Relaxed point defects in CNS2F5 (P-1)

Each is one defect in a periodic cell, named by the atoms that it adds and removes. Nearby atoms may have rearranged, and its site needn't be the most stable one. Unless it was free, the lattice is the bulk crystal's, which may come from another functional.

C in place of one F atom (C9F39N8S16, charge +1), loosely relaxed in r2SCAN+rVV10:
72
Lattice="0.168 -6.2204 -7.6656 -0.0569 8.199 -7.6319 9.5173 -7.0473 0.0457" pbc="T T T"
F 1.19 1.294 -14.499
F 3.187 0.283 -14.363
C 5.48 -1.778 -13.573
S 1.955 0.46 -13.391
S 4.89 -3.037 -12.919
F 2.604 1.82 -12.866
F 7.555 -5.335 -12.812
S 9.536 -3.076 -12.82
F 0.737 0.704 -12.374
F 2.746 -0.316 -12.238
F 2.19 -3.941 -10.497
F 4.069 2.611 -10.405
F 9 -4.747 -10.256
F 7.022 -3.66 -10.347
F 1.966 3.415 -10.286
F 4.312 -4.694 -10.242
C 9.028 -9.467 -9.932
S 0.107 6.159 -9.928
S 4.864 -1.094 -9.772
F 2.397 1.29 -9.768
F 7.111 -5.801 -9.735
F 6.706 1.244 -9.749
S 0.519 -1.076 -9.576
N 8.606 -10.393 -9.282
S 3.017 -4.642 -9.306
S 2.958 2.701 -9.253
S 7.813 -4.465 -9.21
C 4.079 -2.275 -9.19
C 9.005 -2.138 -9.23
N 3.501 4.164 -8.661
N 3.416 -3.152 -8.633
N 8.546 -3.088 -8.606
F 1.691 -4.676 -8.427
F 3.923 1.916 -8.273
F 3.799 -5.404 -8.162
F 6.595 -4.266 -8.217
F 8.57 -5.34 -8.124
F 1.816 2.687 -8.146
C 0.818 -1.499 -7.984
N 0.388 -2.494 -7.344
F 7.806 -7.714 -7.09
F 5.781 -6.756 -6.962
F 3.421 -0.247 -6.887
F 6.037 0.534 -6.874
F 7.959 -0.606 -6.693
N 5.992 -9.031 -6.575
N 5.964 -1.74 -6.469
C 0.269 -3.242 -6.372
N 1.115 5.264 -6.32
S 6.664 -7.622 -5.98
S 2.026 -0.02 -6.014
C 5.409 -2.683 -5.918
S 6.681 -0.404 -5.774
C 0.551 4.351 -5.744
F 7.341 -6.277 -5.465
S 4.69 -3.931 -5.377
F 2.269 -1.462 -5.431
S 9.342 -3.938 -5.125
F 7.609 -8.42 -4.95
F 0.703 0.049 -4.973
F 2.846 0.8 -4.97
F 5.567 -7.455 -4.826
F 5.442 -0.128 -4.801
F 7.379 -1.275 -4.611
F 6.793 -4.967 -3.12
F 8.692 -6.128 -2.884
S 4.961 -1.986 -2.235
F 2.417 0.17 -2.243
S 7.562 -5.622 -1.899
C 4.178 -3.161 -1.626
F 6.445 -5.094 -0.915
F 8.327 -6.273 -0.682

C in place of one F atom (C9F39N8S16, charge -1), loosely relaxed in r2SCAN+rVV10:
72
Lattice="0.168 -6.2204 -7.6656 -0.0569 8.199 -7.6319 9.5173 -7.0473 0.0457" pbc="T T T"
F 3.033 0.133 -14.836
F 1.078 1.235 -14.721
C 5.427 -1.773 -13.672
S 1.904 0.294 -13.736
S 4.778 -3.096 -13.233
F 2.66 1.59 -13.209
F 7.4 -5.51 -12.915
F 2.765 -0.576 -12.71
F 0.801 0.543 -12.592
F 2.123 -3.663 -10.654
F 7.194 -3.62 -10.669
F 3.299 0.897 -10.636
F 4.174 -4.555 -10.358
F 9.185 -4.63 -10.354
F 7.301 -5.765 -10.139
S 0.109 -1.13 -9.88
S 0.19 6.176 -9.864
S 5.437 -1.188 -9.782
S 2.876 2.074 -9.572
S 5.167 -7.522 -9.539
S 7.87 -4.445 -9.467
S 2.899 -4.315 -9.416
C 4.338 -2.148 -9.324
C 9.011 -2.122 -9.265
C 8.887 -9.367 -9.215
F 1.576 1.023 -9.176
N 3.414 -2.822 -8.875
N 8.45 -3.068 -8.726
N 8.328 -10.274 -8.598
F 6.517 -4.333 -8.638
F 1.597 -4.175 -8.519
F 3.791 1.287 -8.465
F 6.125 2.966 -8.418
F 8.493 -5.341 -8.323
F 3.639 -5.055 -8.221
F 2.307 3.022 -8.243
F 5.821 0.303 -6.916
F 7.934 -7.759 -6.756
F 7.798 -0.774 -6.791
F 5.991 -6.647 -6.695
F 3.1 -0.747 -6.651
F 1.165 0.393 -6.735
N 0.946 5.174 -6.668
N 5.973 -8.956 -6.52
N 5.849 -1.981 -6.501
N 1.099 -1.875 -6.378
C 0.453 4.237 -6.055
C 0.735 -2.927 -5.871
C 5.281 -2.921 -5.939
S 6.533 -0.613 -5.828
S 6.71 -7.681 -5.744
S 1.859 -0.554 -5.69
S 0.22 -4.29 -5.379
S 4.558 -4.151 -5.364
S 9.299 -4.038 -5.373
F 2.585 0.723 -5.069
F 7.445 -6.45 -5.037
F 5.322 -0.35 -4.814
F 7.502 -8.646 -4.723
F 5.533 -7.524 -4.681
F 7.302 -1.438 -4.68
F 0.646 -0.298 -4.668
F 2.586 -1.44 -4.569
C 3.815 -4.996 -2.768
F 6.849 -4.595 -2.846
F 8.796 -5.696 -2.551
F 6.856 -6.737 -2.26
N 3.855 -3.786 -2.229
F 2.181 0.483 -2.228
C 4.335 -2.697 -2.091
S 7.502 -5.417 -1.636
F 8.129 -6.323 -0.49

N in place of one C atom (C7F40N9S16, charge +1), loosely relaxed in r2SCAN+rVV10:
72
Lattice="0.168 -6.2204 -7.6656 -0.0569 8.199 -7.6319 9.5173 -7.0473 0.0457" pbc="T T T"
F 1.199 1.338 -14.694
F 3.183 0.31 -14.495
C 5.411 -1.809 -13.606
S 1.906 0.466 -13.571
F 7.393 -5.323 -13.018
S 4.726 -3.049 -13.014
F 2.541 1.815 -12.991
F 0.652 0.707 -12.603
F 2.645 -0.333 -12.402
F 2.276 -3.804 -10.533
F 6.94 -3.718 -10.487
F 2.198 3.41 -10.526
F 4.283 -4.818 -10.351
F 8.913 -4.786 -10.411
F 4.185 2.351 -10.302
F 7.02 -5.875 -9.961
S 0.151 6.029 -10.015
S 0.283 -1.146 -9.915
S 4.883 -1.005 -9.877
F 2.278 1.274 -9.916
S 3.037 -4.595 -9.366
S 7.703 -4.579 -9.379
C 9.073 -9.418 -9.287
C 4.203 -2.254 -9.294
C 8.968 -2.253 -9.312
S 2.939 2.607 -9.337
N 8.444 -3.182 -8.75
N 8.513 -10.336 -8.7
N 3.674 -3.194 -8.707
N 3.588 3.999 -8.688
F 1.761 -4.453 -8.43
F 6.496 -4.388 -8.389
F 1.644 2.787 -8.427
F 3.758 -5.461 -8.255
F 8.461 -5.46 -8.318
F 3.621 1.737 -8.205
F 6.04 -6.806 -7.004
F 1.144 0.304 -7.027
F 5.863 0.404 -7.035
F 3.154 -0.664 -6.873
F 7.985 -7.92 -6.814
F 7.847 -0.633 -6.842
N 1.251 -2.059 -6.658
N 6.002 -9.07 -6.557
N 1.087 5.292 -6.571
N 5.901 -1.849 -6.54
C 0.521 4.363 -6.01
S 6.699 -7.711 -5.89
N 0.752 -2.823 -5.894
C 5.443 -2.816 -5.944
S 1.926 -0.48 -5.913
S 6.574 -0.451 -5.909
S 4.83 -4.097 -5.35
S 9.295 -3.916 -5.419
F 7.41 -6.412 -5.296
F 2.518 0.831 -5.325
F 0.655 -0.381 -4.951
F 5.471 -7.434 -4.908
F 5.329 -0.191 -4.929
S 0.167 -3.705 -4.841
F 2.663 -1.353 -4.799
F 7.427 -8.557 -4.72
F 7.32 -1.231 -4.727
F 6.975 -4.75 -2.87
F 8.967 -5.779 -2.629
F 2.236 0.276 -2.284
F 7.077 -6.883 -2.234
S 4.853 -2.019 -2.237
S 7.703 -5.526 -1.677
C 4.174 -3.263 -1.645
F 6.417 -5.351 -0.769
F 8.405 -6.368 -0.529

N in place of one C atom (C7F40N9S16, charge -1), loosely relaxed in r2SCAN+rVV10:
72
Lattice="0.168 -6.2204 -7.6656 -0.0569 8.199 -7.6319 9.5173 -7.0473 0.0457" pbc="T T T"
F 1.252 1.245 -14.698
F 3.251 0.24 -14.48
C 5.501 -1.839 -13.625
S 1.952 0.378 -13.573
S 4.787 -3.083 -13.075
F 2.573 1.729 -12.987
F 7.498 -5.458 -12.909
S 9.298 -3.189 -12.869
F 0.695 0.605 -12.604
F 2.702 -0.407 -12.388
F 2.21 3.502 -10.586
F 2.286 -3.817 -10.508
F 7.004 -3.645 -10.519
F 4.149 2.371 -10.393
F 4.347 -4.737 -10.317
F 8.983 -4.717 -10.326
F 2.208 1.356 -10.011
S 0.137 6.141 -10.018
F 7.077 -5.773 -9.89
S 0.129 -1.052 -9.891
S 4.802 -0.98 -9.806
S 3.069 -4.61 -9.359
S 2.91 2.66 -9.411
C 8.906 -9.347 -9.345
S 7.752 -4.431 -9.334
C 8.965 -2.118 -9.328
C 4.133 -2.233 -9.219
N 8.33 -10.281 -8.801
N 3.62 -3.192 -8.656
N 8.433 -3.04 -8.711
N 3.632 4.014 -8.743
F 6.243 2.827 -8.486
F 1.635 2.877 -8.5
F 1.773 -4.567 -8.448
F 6.48 -4.238 -8.402
F 3.574 1.755 -8.307
F 3.827 -5.455 -8.242
F 8.452 -5.3 -8.213
F 6.043 -6.832 -7.007
N 0.938 -2.555 -6.973
F 5.961 0.38 -6.95
F 1.267 0.67 -6.88
F 8.036 -7.848 -6.778
F 7.898 -0.727 -6.781
F 3.345 -0.578 -6.752
N 6.108 -9.099 -6.559
N 1.161 5.208 -6.574
N 5.933 -1.897 -6.516
N 0.476 -3.312 -6.255
C 5.328 -2.801 -5.954
C 0.667 4.254 -5.971
S 6.743 -7.705 -5.879
S 6.624 -0.538 -5.846
S 1.972 -0.399 -5.719
S 4.575 -4.017 -5.398
S 0.064 2.983 -5.37
F 7.351 -6.364 -5.28
F 2.717 0.885 -5.13
F 5.466 -7.484 -4.929
F 5.408 -0.26 -4.859
F 7.463 -8.508 -4.699
F 7.355 -1.389 -4.692
F 0.68 0.008 -4.577
F 2.815 -1.305 -4.46
F 6.815 -4.731 -2.959
F 8.847 -5.688 -2.727
F 6.998 -6.86 -2.339
F 2.364 0.257 -2.303
S 4.842 -1.951 -2.241
S 7.588 -5.488 -1.774
C 4.183 -3.217 -1.679
F 8.32 -6.319 -0.637

N in place of one C atom (C7F40N9S16, charge -3), loosely relaxed in r2SCAN+rVV10:
72
Lattice="0.168 -6.2204 -7.6656 -0.0569 8.199 -7.6319 9.5173 -7.0473 0.0457" pbc="T T T"
C 5.425 -1.746 -13.605
S 2.13 0.588 -13.439
S 4.582 -2.929 -13.104
F 7.346 -5.3 -12.97
S 9.474 -3.184 -12.84
F 0.765 0.963 -12.352
F 3.047 -0.239 -12.06
F 2.405 -3.787 -10.576
F 6.897 -3.727 -10.595
F 2.203 3.45 -10.624
F 4.393 -4.834 -10.403
F 8.952 -4.651 -10.362
F 4.153 2.355 -10.365
S 9.518 -8.527 -10.32
F 2.232 1.303 -10.025
S 0.112 6.134 -9.967
F 7.13 -5.836 -9.94
S 4.609 -0.911 -9.879
S 3.129 -4.634 -9.426
S 7.702 -4.438 -9.389
S 2.873 2.619 -9.426
C 8.792 -9.441 -9.327
C 4.142 -2.237 -9.272
C 8.864 -2.106 -9.338
N 8.229 -3 -8.782
N 3.557 3.994 -8.754
N 3.804 -3.275 -8.705
N 8.195 -10.258 -8.6
F 1.579 2.809 -8.563
F 1.838 -4.508 -8.523
F 6.41 -4.347 -8.47
F 6.136 2.746 -8.374
F 3.835 -5.536 -8.335
F 8.449 -5.251 -8.255
F 3.539 1.744 -8.289
N 0.975 -2.577 -7.054
F 6.213 -6.809 -6.979
F 1.459 -6.645 -7.001
F 5.904 0.38 -7.035
N 0.882 4.769 -7.005
F 3.605 -7.745 -6.828
F 3.298 -0.612 -6.825
F 1.248 0.702 -6.83
F 8.139 -7.927 -6.743
F 7.901 -0.592 -6.747
N 6.16 -9.077 -6.505
N 5.998 -1.87 -6.527
N 0.56 -3.32 -6.291
C 0.384 4.065 -6.2
C 5.452 -2.807 -5.962
S 6.594 -0.452 -5.875
S 6.851 -7.714 -5.839
S 1.935 -0.415 -5.744
S 4.757 -4.065 -5.419
F 7.546 -6.415 -5.252
F 2.851 -6.259 -5.243
S 9.203 -3.953 -5.062
F 2.741 0.813 -5.126
F 5.608 -7.418 -4.884
F 5.316 -0.224 -4.946
F 7.544 -8.56 -4.663
F 7.312 -1.206 -4.665
F 0.703 -0.05 -4.569
F 2.78 -1.417 -4.522
F 6.777 -4.845 -2.866
F 8.858 -5.724 -2.517
F 2.34 0.272 -2.385
F 7.025 -6.948 -2.162
S 4.83 -1.992 -2.227
C 4.135 -3.246 -1.669
S 7.543 -5.528 -1.604
F 8.255 -6.319 -0.411

N in place of one S atom (C8F40N9S15, charge -3), loosely relaxed in r2SCAN+rVV10:
72
Lattice="0.168 -6.2204 -7.6656 -0.0569 8.199 -7.6319 9.5173 -7.0473 0.0457" pbc="T T T"
F 1.292 1.215 -14.906
S 1.986 0.376 -13.754
C 5.529 -1.827 -13.63
F 2.607 1.753 -13.193
S 4.823 -3.083 -13.076
F 7.493 -5.406 -12.987
F 0.721 0.64 -12.793
F 2.744 -0.364 -12.529
F 2.22 3.439 -10.676
F 2.259 -3.84 -10.499
F 6.903 -3.66 -10.549
F 8.934 -4.709 -10.369
F 4.119 2.272 -10.362
F 4.261 -4.847 -10.307
S 0.403 -1.063 -10.114
N 0.047 5.645 -10.104
F 2.153 1.317 -10.021
F 7.048 -5.771 -9.91
S 4.836 -0.996 -9.844
C 8.966 -2.216 -9.456
S 2.861 2.626 -9.454
S 3.007 -4.614 -9.326
S 7.721 -4.396 -9.32
C 4.16 -2.255 -9.273
C 9.243 -9.124 -9.003
N 3.573 3.986 -8.814
N 3.661 -3.207 -8.689
N 8.329 -3.056 -8.686
F 1.561 2.891 -8.586
F 1.752 -4.456 -8.387
F 6.4 -4.309 -8.393
F 6.078 2.64 -8.374
F 3.458 1.743 -8.276
N 8.766 -9.857 -8.212
F 3.754 -5.457 -8.199
F 8.407 -5.351 -8.222
F 3.361 -7.972 -7.013
F 6.028 -6.807 -6.955
F 5.891 0.461 -6.964
F 1.145 0.312 -6.853
F 7.785 -0.745 -6.839
F 8.032 -7.787 -6.723
F 3.195 -0.579 -6.726
N 1.21 5.155 -6.727
N 6.121 -9.07 -6.535
N 5.718 -1.779 -6.514
N 1.398 -1.957 -6.417
C 0.634 4.332 -6.001
C 0.821 -2.897 -5.876
C 5.439 -2.829 -5.931
S 6.555 -0.472 -5.878
S 6.745 -7.68 -5.833
S 1.928 -0.537 -5.762
S 5.056 -4.158 -5.287
S 0.119 -4.146 -5.332
F 7.328 -6.351 -5.21
F 2.504 0.85 -5.183
S 9.454 -3.719 -5.03
F 5.455 -7.49 -4.888
F 5.359 -0.114 -4.853
F 0.71 -0.384 -4.759
F 7.46 -8.501 -4.665
F 7.265 -1.321 -4.719
F 2.782 -1.281 -4.618
F 6.548 -4.739 -3.213
F 8.864 -5.97 -2.903
F 6.854 -6.973 -2.408
S 4.993 -2.041 -2.191
F 2.222 0.252 -2.208
S 7.535 -5.649 -1.812
C 4.228 -3.288 -1.709
F 8.282 -6.613 -0.676

N in place of one S atom (C8F40N9S15, charge -5), loosely relaxed in r2SCAN+rVV10:
72
Lattice="0.168 -6.2204 -7.6656 -0.0569 8.199 -7.6319 9.5173 -7.0473 0.0457" pbc="T T T"
F 1.28 1.267 -14.655
F 3.259 0.227 -14.489
C 5.355 -1.942 -13.576
S 1.979 0.4 -13.537
S 4.594 -3.168 -13.052
F 2.658 1.735 -12.982
F 7.671 -5.247 -12.673
F 0.777 0.656 -12.531
F 2.768 -0.399 -12.366
F 2.177 -4.044 -10.665
F 7.129 -3.632 -10.517
F 2.12 3.573 -10.475
F 4.25 -4.89 -10.398
F 4.183 2.623 -10.383
F 9.11 -4.724 -10.125
F 2.362 1.419 -10.015
F 7.189 -5.801 -9.938
S 4.68 -1.013 -9.948
S 9.422 -0.862 -9.777
S 0.498 -1.144 -9.738
C 9.163 -9.462 -9.48
S 2.97 -4.717 -9.459
C 4.014 -2.294 -9.409
S 2.936 2.756 -9.359
S 7.766 -4.458 -9.267
C 8.846 -2.1 -9.057
N 3.491 -3.256 -8.882
N 8.47 -10.232 -8.741
N 3.537 4.176 -8.648
F 1.683 -4.636 -8.55
F 6.365 -4.339 -8.506
N 8.369 -3.117 -8.499
F 1.681 2.794 -8.393
F 3.747 -5.471 -8.287
F 0.838 0.034 -8.341
F 3.723 1.863 -8.311
F 8.317 -5.375 -8.081
N 5.572 -2.195 -7.102
F 6.273 -6.995 -7.045
F 3.256 -0.388 -6.888
F 6.077 0.889 -6.786
N 1.657 -2.355 -6.722
F 8.103 -0.469 -6.658
F 8.077 -8.247 -6.551
N 5.971 -9.211 -6.526
N 1.178 5.215 -6.501
C 5.204 -2.986 -6.311
C 0.967 -3.075 -6.072
N 2.226 -0.455 -5.976
C 0.546 4.355 -5.884
S 6.735 -7.9 -5.812
S 6.705 -0.255 -5.649
F 2.364 1.325 -5.549
S 9.562 -11.196 -5.278
F 7.432 -6.614 -5.19
S 4.736 -4.082 -5.218
S 9.309 -3.838 -5.169
F 5.392 -7.461 -5.025
F 2.886 -0.92 -4.861
F 7.171 -8.734 -4.528
F 5.412 0.193 -4.512
F 7.49 -1.25 -4.356
F 0.242 -1.121 -4.054
F 6.973 -4.665 -3.041
F 8.94 -5.783 -2.695
S 4.909 -2.187 -2.618
F 6.975 -6.769 -2.312
F 2.295 0.082 -2.301
S 7.669 -5.405 -1.753
C 4.18 -3.185 -1.712
F 6.311 -5.19 -0.911
F 8.272 -6.299 -0.579

N in place of one S atom (C8F40N9S15, charge -4, atomic moments summing to 0.7 μB), loosely relaxed in r2SCAN+rVV10:
72
Lattice="0.168 -6.2204 -7.6656 -0.0569 8.199 -7.6319 9.5173 -7.0473 0.0457" pbc="T T T"
F 1.217 1.269 -14.621
C 5.492 -1.902 -13.601
S 1.97 0.407 -13.531
S 4.879 -3.193 -13.033
F 2.614 1.757 -12.972
S 9.126 -2.961 -12.757
F 7.637 -5.362 -12.696
F 0.775 0.616 -12.499
F 2.807 -0.378 -12.387
F 2.348 -4.078 -10.812
F 2.194 3.618 -10.578
F 4.415 -4.852 -10.351
F 7.114 -3.596 -10.439
F 4.209 2.591 -10.401
F 9.083 -4.698 -10.082
F 2.336 1.479 -10.035
F 7.151 -5.745 -9.854
S 4.715 -0.982 -9.929
S 0.507 -1.181 -9.734
S 9.486 -0.848 -9.746
C 9.163 -9.484 -9.45
S 3.056 -4.713 -9.523
C 4.026 -2.27 -9.431
S 2.95 2.813 -9.427
S 7.771 -4.414 -9.192
C 8.894 -2.074 -9.018
N 3.479 -3.231 -8.929
N 3.583 4.22 -8.76
N 8.46 -10.258 -8.728
F 1.693 -4.674 -8.747
F 1.685 2.935 -8.486
F 6.386 -4.276 -8.4
N 8.397 -3.073 -8.443
F 3.749 -5.428 -8.281
F 0.843 0.008 -8.337
F 3.674 1.935 -8.32
F 8.336 -5.338 -8.025
F 6.316 -6.924 -7.093
F 3.287 -7.913 -6.876
N 5.392 -2.081 -6.943
F 3.163 -0.297 -6.921
F 6.117 0.753 -6.864
N 1.64 -2.873 -6.714
F 8.038 -0.659 -6.618
N 6.02 -9.124 -6.536
F 8.122 -8.134 -6.53
N 1.199 5.203 -6.495
C 5.118 -2.992 -6.232
C 0.806 -3.389 -6.06
N 2.156 -0.363 -5.96
C 0.55 4.37 -5.856
S 6.76 -7.788 -5.836
S 6.643 -0.342 -5.679
F 2.103 1.019 -5.553
S 4.762 -4.243 -5.302
F 7.436 -6.487 -5.226
F 5.393 -7.361 -5.094
S 9.282 -3.78 -5.098
F 2.847 -0.917 -4.897
F 5.31 0.193 -4.637
F 7.175 -8.583 -4.529
F 7.306 -1.348 -4.33
F 0.281 -1.21 -4.063
F 6.936 -4.679 -3.003
F 8.914 -5.778 -2.716
S 5.121 -2.016 -2.388
F 2.481 0.07 -2.408
F 6.976 -6.792 -2.309
S 7.661 -5.434 -1.739
C 4.292 -3.127 -1.731
F 6.317 -5.246 -0.871
F 8.303 -6.335 -0.591

N in place of one F atom (C8F39N9S16, charge +2), loosely relaxed in r2SCAN+rVV10:
72
Lattice="0.168 -6.2204 -7.6656 -0.0569 8.199 -7.6319 9.5173 -7.0473 0.0457" pbc="T T T"
F 3.122 0.092 -14.666
F 1.171 1.206 -14.617
C 5.391 -1.774 -13.877
S 1.93 0.262 -13.596
S 4.797 -3.04 -13.261
F 7.55 -5.412 -13.041
F 2.695 1.546 -13.045
F 2.756 -0.611 -12.54
F 0.79 0.514 -12.503
F 7.066 -3.662 -10.66
F 4.232 -4.742 -10.489
F 2.12 -3.955 -10.508
F 4.116 1.759 -10.503
F 8.933 -4.84 -10.306
S 9.439 -8.175 -9.877
F 6.922 -5.755 -9.91
S 4.988 -1.142 -9.855
F 2.173 0.888 -9.777
F 6.955 1.244 -9.756
S 2.9 2.228 -9.472
S 3.037 -4.666 -9.417
S 7.669 -4.455 -9.43
C 4.189 -2.338 -9.306
C 8.957 -2.045 -9.328
C 8.998 -9.499 -9.231
S 5.8 -8.38 -9.015
N 8.48 -3.038 -8.871
N 3.543 -3.225 -8.761
N 8.663 -10.505 -8.614
F 6.432 -4.045 -8.549
F 3.933 -5.491 -8.385
F 1.828 -4.712 -8.406
F 3.815 1.798 -8.283
F 1.704 2.564 -8.347
F 6.414 2.821 -8.28
F 8.282 -5.243 -8.218
F 7.908 -7.769 -6.965
F 1.021 0.262 -7.016
F 5.901 0.368 -6.967
F 3.107 -0.566 -6.944
N 5.919 -8.95 -6.775
F 6 -6.609 -6.778
F 7.753 -0.887 -6.767
N 1.017 5.141 -6.596
N 1.326 -1.978 -6.531
N 5.684 -1.824 -6.31
C 0.453 4.234 -5.986
S 6.742 -7.695 -5.89
C 0.96 -2.959 -5.9
S 1.883 -0.509 -5.943
S 6.551 -0.484 -5.805
C 5.306 -2.798 -5.679
F 2.428 0.89 -5.413
S 9.226 -4.009 -5.326
S 0.464 -4.263 -5.239
F 7.506 -6.552 -5.135
F 7.491 -8.778 -4.998
S 4.761 -4.091 -5.03
F 0.684 -0.384 -4.884
F 5.577 -7.628 -4.827
F 2.781 -1.226 -4.808
F 5.389 -0.017 -4.811
F 7.255 -1.272 -4.597
F 7.018 -4.822 -2.76
F 8.957 -5.965 -2.563
N 2.029 -3.141 -2.509
F 2.363 0.13 -2.334
N 3.065 -2.67 -2.214
S 0.218 -1.857 -2.18
C 4.241 -2.354 -1.947
S 7.739 -5.643 -1.581
F 8.396 -6.527 -0.449

N in place of one F atom (C8F39N9S16, charge +1, atomic moments summing to 0.7 μB), loosely relaxed in r2SCAN+rVV10:
72
Lattice="0.168 -6.2204 -7.6656 -0.0569 8.199 -7.6319 9.5173 -7.0473 0.0457" pbc="T T T"
F 1.225 1.193 -14.61
F 3.206 0.131 -14.549
C 5.483 -1.876 -13.562
S 1.976 0.288 -13.544
S 4.83 -3.143 -12.989
F 2.668 1.612 -12.981
F 7.482 -5.475 -12.916
F 0.78 0.533 -12.503
F 2.772 -0.537 -12.43
F 7.147 -3.566 -10.563
F 2.232 -3.91 -10.489
F 4.296 -4.814 -10.368
F 4.197 1.941 -10.408
F 9.038 -4.743 -10.287
F 7.042 -5.707 -10.005
S 9.571 -8.18 -9.864
F 2.177 1.116 -9.883
S 4.896 -1.106 -9.799
S 9.481 -0.708 -9.694
S 5.737 -8.285 -9.481
S 3.056 -4.679 -9.358
S 7.761 -4.445 -9.384
S 2.942 2.386 -9.403
C 8.995 -9.469 -9.253
C 4.184 -2.343 -9.229
C 8.924 -2.07 -9.178
N 8.551 -10.44 -8.652
N 3.619 -3.274 -8.663
N 8.52 -3.093 -8.682
F 6.48 -4.161 -8.502
F 1.792 -4.66 -8.408
F 6.329 2.835 -8.355
F 3.848 -5.554 -8.289
F 1.688 2.675 -8.335
F 8.354 -5.353 -8.245
F 3.76 1.814 -8.209
F 3.021 -0.587 -7.1
F 0.967 0.311 -6.982
F 6.006 -6.816 -6.852
F 5.881 0.37 -6.902
F 7.968 -7.904 -6.828
F 7.784 -0.821 -6.752
N 1.236 -1.969 -6.635
N 6.029 -9.107 -6.507
N 1.109 5.138 -6.533
N 5.743 -1.877 -6.408
C 0.769 -2.933 -6.041
S 1.869 -0.553 -6.012
C 0.557 4.218 -5.934
S 6.752 -7.765 -5.811
C 5.355 -2.879 -5.822
S 6.544 -0.541 -5.794
S 0.144 -4.212 -5.452
F 2.49 0.805 -5.45
S 9.349 -4.045 -5.293
F 7.46 -6.475 -5.207
S 4.814 -4.197 -5.232
F 2.823 -1.348 -4.988
F 0.75 -0.444 -4.866
F 5.565 -7.55 -4.77
F 5.352 -0.195 -4.786
F 7.546 -8.643 -4.733
F 7.263 -1.388 -4.633
N 1.928 -3.046 -2.955
F 6.965 -4.79 -2.822
F 8.921 -5.896 -2.584
N 2.978 -2.671 -2.546
F 2.333 0.158 -2.315
F 6.99 -6.919 -2.188
C 4.123 -2.371 -2.199
S 7.674 -5.593 -1.626
F 8.332 -6.47 -0.483

S in place of one C atom (C7F40N8S17, charge +1, atomic moments summing to 0.7 μB), loosely relaxed in r2SCAN+rVV10:
72
Lattice="0.168 -6.2204 -7.6656 -0.0569 8.199 -7.6319 9.5173 -7.0473 0.0457" pbc="T T T"
F 1.266 1.25 -14.707
F 3.258 0.238 -14.484
C 5.554 -1.773 -13.625
S 1.962 0.362 -13.584
F 7.441 -5.466 -12.994
S 4.924 -3.047 -13.031
F 2.574 1.705 -12.964
F 0.687 0.572 -12.631
F 2.688 -0.45 -12.415
F 7.101 -3.688 -10.619
F 8.974 -4.936 -10.45
F 2.282 -3.748 -10.513
F 2.188 3.402 -10.472
F 4.17 2.315 -10.354
F 4.278 -4.783 -10.331
F 6.988 -5.796 -9.894
S 5.051 -1.01 -9.901
F 2.271 1.24 -9.927
S 0.195 -1.147 -9.781
C 9.043 -2.144 -9.481
S 7.809 -4.512 -9.447
S 3.047 -4.521 -9.34
C 4.292 -2.214 -9.312
S 2.96 2.55 -9.334
C 9.039 -9.443 -9.139
N 8.691 -3.167 -8.929
N 3.699 -3.109 -8.719
N 3.669 3.916 -8.682
N 8.507 -10.396 -8.574
F 6.62 -4.117 -8.471
F 1.784 -4.335 -8.386
F 1.715 2.723 -8.37
F 8.477 -5.376 -8.311
F 3.682 1.645 -8.257
F 6.361 2.752 -8.332
F 3.784 -5.364 -8.215
F 5.936 -6.739 -6.999
F 1.172 0.34 -6.987
F 5.847 0.254 -6.958
F 7.967 -7.694 -6.866
F 3.091 -0.828 -6.762
F 7.806 -0.835 -6.79
N 6.097 -9.012 -6.581
N 1.166 5.198 -6.614
N 5.86 -2.003 -6.411
N 1.019 -1.807 -6.179
C 0.577 4.288 -6.04
S 6.704 -7.603 -5.914
C 5.177 -2.841 -5.853
S 9.45 -11.425 -5.758
S 6.57 -0.586 -5.829
S 1.909 -0.38 -5.793
F 2.676 0.976 -5.501
S 9.33 -3.96 -5.407
F 7.297 -6.248 -5.312
S 4.335 -4.015 -5.288
S 1.138 -3.03 -5.233
F 5.471 -7.44 -4.908
F 7.514 -8.402 -4.771
F 5.359 -0.27 -4.837
F 0.759 0.096 -4.797
F 7.314 -1.372 -4.66
F 2.712 -1.028 -4.556
F 6.908 -4.633 -2.751
F 8.898 -5.687 -2.678
S 0.12 -1.944 -2.434
F 7.018 -6.813 -2.335
S 4.744 -1.972 -2.164
F 2.229 0.344 -2.204
S 7.669 -5.528 -1.667
C 4.157 -3.285 -1.612
F 8.401 -6.491 -0.634
